Relaxed structures from a DFT study of Al(CH3CH(CH2)CH3)3 adsorbed on Al-terminated θ-CuAl2(001) precovered with 1.6 CH3CH(CH2)CH3 per nm²

They can include metastable forms and reference structures, such as a clean host or a free molecule. Learned potentials proposed many of the starting structures, and made any amorphous part.

A slab (Al80C12Cu30H27), relaxed in rev-vdW-DF2 with the first 60 atoms held:
149
Lattice="13.5152 0 0 0 13.5152 0 0 0 30" pbc="T T F"
Al 2.275 0.068 6
Al 5.474 0.428 6
Al 13.447 2.275 6
Al 3.131 2.635 6
Al 7.681 2.771 6
Al 10.88 3.131 6
Al 5.338 4.978 6
Al 8.537 5.338 6
Al 13.087 5.474 6
Al 2.771 5.834 6
Al 10.744 7.681 6
Al 0.428 8.041 6
Al 4.978 8.177 6
Al 8.177 8.537 6
Al 2.635 10.384 6
Al 5.834 10.744 6
Al 10.384 10.88 6
Al 0.068 11.24 6
Al 8.041 13.087 6
Al 11.24 13.447 6
Cu 0 0 7.218
Cu 9.461 1.352 7.218
Cu 5.406 2.703 7.218
Cu 1.352 4.055 7.218
Cu 10.812 5.406 7.218
Cu 6.758 6.758 7.218
Cu 2.703 8.109 7.218
Cu 12.164 9.461 7.218
Cu 8.109 10.812 7.218
Cu 4.055 12.164 7.218
Al 3.987 0.924 8.435
Al 7.186 1.284 8.435
Al 11.736 1.419 8.435
Al 1.419 1.779 8.435
Al 9.393 3.627 8.435
Al 12.591 3.987 8.435
Al 3.627 4.122 8.435
Al 6.826 4.482 8.435
Al 1.284 6.33 8.435
Al 4.482 6.69 8.435
Al 9.033 6.826 8.435
Al 12.232 7.186 8.435
Al 6.69 9.033 8.435
Al 9.889 9.393 8.435
Al 0.924 9.529 8.435
Al 4.122 9.889 8.435
Al 12.096 11.736 8.435
Al 1.779 12.096 8.435
Al 6.33 12.232 8.435
Al 9.529 12.591 8.435
Cu 0 0 9.653
Cu 9.461 1.352 9.653
Cu 5.406 2.703 9.653
Cu 1.352 4.055 9.653
Cu 10.812 5.406 9.653
Cu 6.758 6.758 9.653
Cu 2.703 8.109 9.653
Cu 12.164 9.461 9.653
Cu 8.109 10.812 9.653
Cu 4.055 12.164 9.653
Al 2.302 0.131 10.783
Al 5.51 0.436 10.769
Al 13.431 2.284 10.805
Al 10.896 3.123 10.793
Al 5.309 4.974 10.768
Al 13.087 5.484 10.818
Al 2.789 5.81 10.797
Al 10.711 7.676 10.792
Al 0.417 8.02 10.813
Al 4.985 8.169 10.843
Al 8.196 8.515 10.776
Al 2.629 10.382 10.816
Al 5.839 10.726 10.83
Al 10.379 10.87 10.845
Al 0.086 11.229 10.811
Al 8.022 13.109 10.769
Al 11.22 13.422 10.803
Al 3.158 2.7 10.912
Al 7.655 2.754 10.879
Al 8.53 5.345 10.863
Cu 9.409 1.354 12.137
Cu 1.367 4.051 12.147
Cu 10.781 5.427 12.132
Cu 6.776 6.762 12.13
Cu 2.716 8.091 12.132
Cu 12.143 9.457 12.133
Cu 8.112 10.821 12.121
Cu 4.085 12.147 12.116
Cu 13.506 13.507 12.116
Cu 5.402 2.692 12.158
Al 1.47 1.728 13.047
Al 9.313 3.648 13.007
Al 4.42 6.433 12.994
Al 9.782 9.137 13
Al 6.431 12.5 12.963
Al 3.976 0.891 13.062
Al 11.724 1.456 13.075
Al 12.567 3.947 13.081
Al 6.788 4.496 13.067
Al 1.225 6.336 13.068
Al 12.244 7.174 13.089
Al 6.708 9.032 13.092
Al 0.937 9.566 13.077
Al 4.212 9.851 13.081
Al 12.023 11.756 13.072
Al 1.79 12.063 13.062
Al 9.54 12.604 13.078
Al 3.538 3.901 13.542
Al 8.923 6.578 13.548
Al 7.246 1.524 13.595
C 3.463 3.549 15.531
H 2.512 6.179 15.507
C 9.022 6.18 15.529
H 6.639 7.655 15.524
C 7.371 1.952 15.582
H 9.687 5.299 15.617
H 8.18 12.714 15.579
H 8.348 2.454 15.72
H 4.153 2.703 15.703
H 5.625 13.22 15.702
H 6.611 2.735 15.768
H 2.457 3.179 15.807
H 7.101 5.215 15.756
H 4.753 5.212 16.029
H 9.578 7.021 15.989
C 7.733 5.936 16.324
C 3.849 4.722 16.446
H 9.322 0.224 16.489
C 2.74 5.772 16.509
C 6.926 7.223 16.499
C 8.316 13.292 16.512
C 7.23 0.846 16.646
C 5.837 0.214 16.659
H 5.052 0.971 16.816
H 1.81 5.332 16.908
H 7.521 7.98 17.038
H 6 7.05 17.069
H 3.02 6.623 17.15
H 8.279 12.572 17.345
H 5.746 12.978 17.459
H 7.374 1.329 17.635
H 8.557 4.339 17.566
C 8.03 5.298 17.687
H 5.033 3.515 17.834
C 4.197 4.232 17.857
H 3.33 3.724 18.312
H 7.105 5.11 18.255
H 8.671 5.963 18.288
H 4.483 5.067 18.517
